Relaxed crystal structures

TiRuIrGa (F-43m), relaxed in r2SCAN:
{"group": "F-43m", "cell": {"a": 6.073}, "sites": [["Ga", "4a", 0, 0, 0], ["Ti", "4b", 0.5, 0.5, 0.5], ["Ru", "4c", 0.25, 0.25, 0.25], ["Ir", "4d", 0.75, 0.75, 0.75]]}

Ti8Ru9Ir7Ga8H (Imm2), no spin, relaxed in r2SCAN:
{"group": "Imm2", "cell": {"a": 8.582, "b": 8.611, "c": 12.211}, "sites": [["Ir", "2a", 0, 0, 0.988], ["Ir", "2a", 0, 0, 0.5001], ["Ru", "2b", 0, 0.5, -0.0021], ["Ir", "2b", 0, 0.5, 0.5004], ["Ir", "8e", 0.2488, 0.2489, 0.2487], ["Ru", "2a", 0, 0, 0.2591], ["Ru", "2a", 0, 0, 0.7478], ["Ru", "2b", 0, 0.5, 0.2501], ["Ru", "2b", 0, 0.5, 0.7461], ["Ru", "8e", 0.2495, 0.2482, -0.0014], ["Ti", "4c", 0.2523, 0, 0.1237], ["Ti", "4c", 0.2511, 0, 0.6227], ["Ti", "4d", 0, 0.2508, 0.3755], ["Ti", "4d", 0, 0.254, 0.873], ["Ga", "4d", 0, 0.2606, 0.1228], ["Ga", "4d", 0, 0.2487, 0.6239], ["Ga", "4c", 0.254, 0, 0.3762], ["Ga", "4c", 0.2525, 0, 0.8719], ["H", "2a", 0, 0, 0.1234]]}

Ti8Ru8Ir8Ga7Si (F-43m), relaxed in r2SCAN:
{"group": "F-43m", "cell": {"a": 12.131}, "sites": [["Si", "4a", 0, 0, 0], ["Ga", "4b", 0.5, 0.5, 0.5], ["Ga", "24g", -0.0001, 0.25, 0.25], ["Ti", "24f", 0.2508, 0, 0], ["Ti", "4c", 0.25, 0.25, 0.25], ["Ti", "4d", 0.75, 0.75, 0.75], ["Ru", "16e", 0.123, 0.123, 0.123], ["Ru", "16e", 0.6256, 0.6256, 0.6256], ["Ir", "16e", 0.3744, 0.3744, 0.3744], ["Ir", "16e", 0.8771, 0.8771, 0.8771]]}

Ti16Os16Ir16Ga15Ge (I-43m), relaxed in r2SCAN:
{"group": "I-43m", "cell": {"a": 12.19}, "sites": [["Ge", "2a", 0, 0, 0], ["Ga", "6b", 0, 0.5, 0.5], ["Ga", "24g", 0.25, 0.25, 0.0001], ["Ti", "12e", 0.2514, 0, 0], ["Ti", "12d", 0.25, 0.5, 0], ["Ti", "8c", 0.25, 0.25, 0.25], ["Os", "8c", 0.1241, 0.1241, 0.1241], ["Os", "24g", 0.375, 0.375, 0.1251], ["Ir", "8c", 0.8751, 0.8751, 0.8751], ["Ir", "24g", 0.6251, 0.6251, 0.8748]]}

Ti2Ir4CuGa (P4/mmm), relaxed in r2SCAN:
{"group": "P4/mmm", "cell": {"a": 4.292, "c": 6.066}, "sites": [["Ga", "1a", 0, 0, 0], ["Cu", "1d", 0.5, 0.5, 0.5], ["Ti", "1c", 0.5, 0.5, 0], ["Ti", "1b", 0, 0, 0.5], ["Ir", "4i", 0, 0.5, 0.2493]]}

Ti16Os16Ir16Ga15Ge (Fmm2), relaxed in r2SCAN:
{"group": "Fmm2", "cell": {"a": 17.258, "b": 17.245, "c": 12.175}, "sites": [["Ti", "4a", 0, 0, 0], ["Ge", "4a", 0, 0, 0.2466], ["Ga", "4a", 0, 0, 0.5023], ["Ti", "4a", 0, 0, 0.7471], ["Ga", "8b", 0.25, 0.25, -0.0014], ["Ti", "8b", 0.25, 0.25, 0.248], ["Ga", "8d", 0.2506, 0, -0.0025], ["Ti", "8d", 0.2493, 0, 0.2488], ["Ga", "8c", 0, 0.2504, -0.002], ["Ti", "8c", 0, 0.2495, 0.2491], ["Ti", "16e", 0.1259, 0.1257, -0.0005], ["Ga", "16e", 0.1273, 0.1273, 0.248], ["Ti", "16e", 0.1242, 0.1243, 0.4968], ["Ga", "16e", 0.1248, 0.1248, 0.7488], ["Os", "8d", 0.1227, 0, 0.1241], ["Ir", "8d", 0.1234, 0, 0.3709], ["Os", "8d", 0.1252, 0, 0.6237], ["Ir", "8d", 0.1252, 0, 0.8739], ["Ir", "8c", 0, 0.1247, 0.125], ["Os", "8c", 0, 0.1222, 0.3701], ["Ir", "8c", 0, 0.1254, 0.6237], ["Os", "8c", 0, 0.1233, 0.8757], ["Os", "16e", 0.1248, 0.2507, 0.1232], ["Ir", "16e", 0.1248, 0.2503, 0.3736], ["Ir", "16e", 0.2508, 0.1246, 0.1231], ["Os", "16e", 0.2502, 0.1252, 0.3735]]}

Ti16Os16Ir16Ga15Ge (Cm), relaxed in r2SCAN:
{"group": "Cm", "cell": {"a": 12.165, "b": 17.259, "c": 10.556, "beta": 125.17}, "sites": [["Ge", "2a", -0.0002, 0, 0.0022], ["Ti", "2a", 0.2515, 0, 0.0002], ["Ga", "2a", 0.4999, 0, -0.001], ["Ti", "2a", 0.75, 0, 0.0006], ["Ga", "4b", 0.25, 0.2498, 0.5], ["Ti", "4b", 0.4998, 0.25, 0.5003], ["Ga", "2a", 0.2485, 0, 0.4986], ["Ga", "2a", 0.751, 0, 0.5012], ["Ti", "2a", 0.5, 0, 0.4999], ["Ti", "2a", 0.0008, 0, 0.4995], ["Ga", "4b", -0.0001, 0.2498, 0.0001], ["Ti", "4b", 0.2496, 0.25, -0.0002], ["Ti", "4b", 0.1243, 0.1245, 0.2514], ["Ga", "4b", 0.3748, 0.1251, 0.2501], ["Ti", "4b", 0.625, 0.1257, 0.25], ["Ga", "4b", 0.8756, 0.1249, 0.25], ["Ti", "4b", 0.8745, 0.1258, 0.7486], ["Ga", "4b", 0.125, 0.1249, 0.7502], ["Ti", "4b", 0.3752, 0.1251, 0.7501], ["Ga", "4b", 0.6248, 0.125, 0.7498], ["Os", "2a", 0.2492, 0, 0.2484], ["Ir", "2a", 0.5007, 0, 0.2503], ["Ir", "2a", 0.7496, 0, 0.2502], ["Os", "2a", -0.0009, 0, 0.2491], ["Os", "2a", 0, 0, 0.7525], ["Ir", "2a", 0.2496, 0, 0.75], ["Os", "2a", 0.4995, 0, 0.7494], ["Ir", "2a", 0.75, 0, 0.7502], ["Ir", "4b", 0.1249, 0.1248, 0.0001], ["Os", "4b", 0.3754, 0.1249, 0.0004], ["Ir", "4b", 0.6247, 0.1254, -0.0006], ["Os", "4b", 0.875, 0.1245, -0.0008], ["Os", "4b", 0.2501, 0.2504, 0.2499], ["Ir", "4b", 0.4999, 0.2497, 0.2498], ["Os", "4b", 0, 0.25, 0.7502], ["Ir", "4b", 0.2499, 0.25, 0.7503], ["Ir", "4b", 0.3751, 0.1249, 0.5], ["Os", "4b", 0.6251, 0.1248, 0.4997], ["Ir", "4b", 0.8753, 0.1252, 0.5007], ["Os", "4b", 0.1248, 0.1252, 0.5006]]}

TiOsIrGa (Fmm2), no spin, relaxed in r2SCAN:
{"group": "Fmm2", "cell": {"a": 17.237, "b": 17.237, "c": 12.186}, "sites": [["Ti", "8c", 0, 0.1237, 0], ["Ti", "8c", 0, 0.1259, 0.4995], ["Ti", "8d", 0.1249, 0, 0.2467], ["Ti", "8d", 0.125, 0, 0.7487], ["Ti", "16e", 0.125, 0.25, 0.2488], ["Ti", "16e", 0.25, 0.125, 0.4986], ["Os", "4a", 0, 0, 0.1245], ["Os", "4a", 0, 0, 0.873], ["Os", "8b", 0.25, 0.25, 0.3737], ["Os", "8c", 0, 0.2495, 0.3737], ["Os", "8d", 0.2499, 0, 0.8739], ["Os", "16e", 0.1254, 0.1252, 0.124], ["Os", "16e", 0.1248, 0.125, 0.6235], ["Ir", "4a", 0, 0, 0.3743], ["Ir", "4a", 0, 0, 0.6231], ["Ir", "8b", 0.25, 0.25, 0.1237], ["Ir", "8c", 0, 0.2496, 0.6235], ["Ir", "8d", 0.25, 0, 0.1239], ["Ir", "16e", 0.1249, 0.1249, 0.3738], ["Ir", "16e", 0.1251, 0.125, 0.8736], ["Ga", "8c", 0, 0.1252, 0.2473], ["Ga", "8c", 0, 0.1251, 0.7492], ["Ga", "8d", 0.1243, 0, 0.9993], ["Ga", "8d", 0.1258, 0, 0.4991], ["Ga", "16e", 0.125, 0.2497, 0.9988], ["Ga", "16e", 0.2499, 0.1249, 0.7487]]}

Ti16Os16Ir16Ga15Ge (I-42m), relaxed in r2SCAN:
{"group": "I-42m", "cell": {"a": 12.211, "c": 12.155}, "sites": [["Ge", "2a", 0, 0, 0], ["Ga", "2b", 0, 0, 0.5], ["Ga", "4c", 0, 0.5, 0], ["Ga", "8i", 0.2482, 0.2482, -0.0007], ["Ga", "16j", 0.25, -0.0002, 0.2484], ["Ti", "4e", 0, 0, 0.2477], ["Ti", "8f", 0.2491, 0, 0], ["Ti", "4d", 0, 0.5, 0.25], ["Ti", "8g", 0.2519, 0, 0.5], ["Ti", "8i", 0.2502, 0.2502, 0.2521], ["Os", "8i", 0.1247, 0.1247, 0.1255], ["Os", "8i", 0.8754, 0.8754, 0.8743], ["Os", "16j", 0.3742, 0.124, 0.3748], ["Ir", "8i", 0.375, 0.375, 0.1238], ["Ir", "8i", 0.6251, 0.6251, 0.8758], ["Ir", "16j", 0.6256, 0.8753, 0.6249]]}
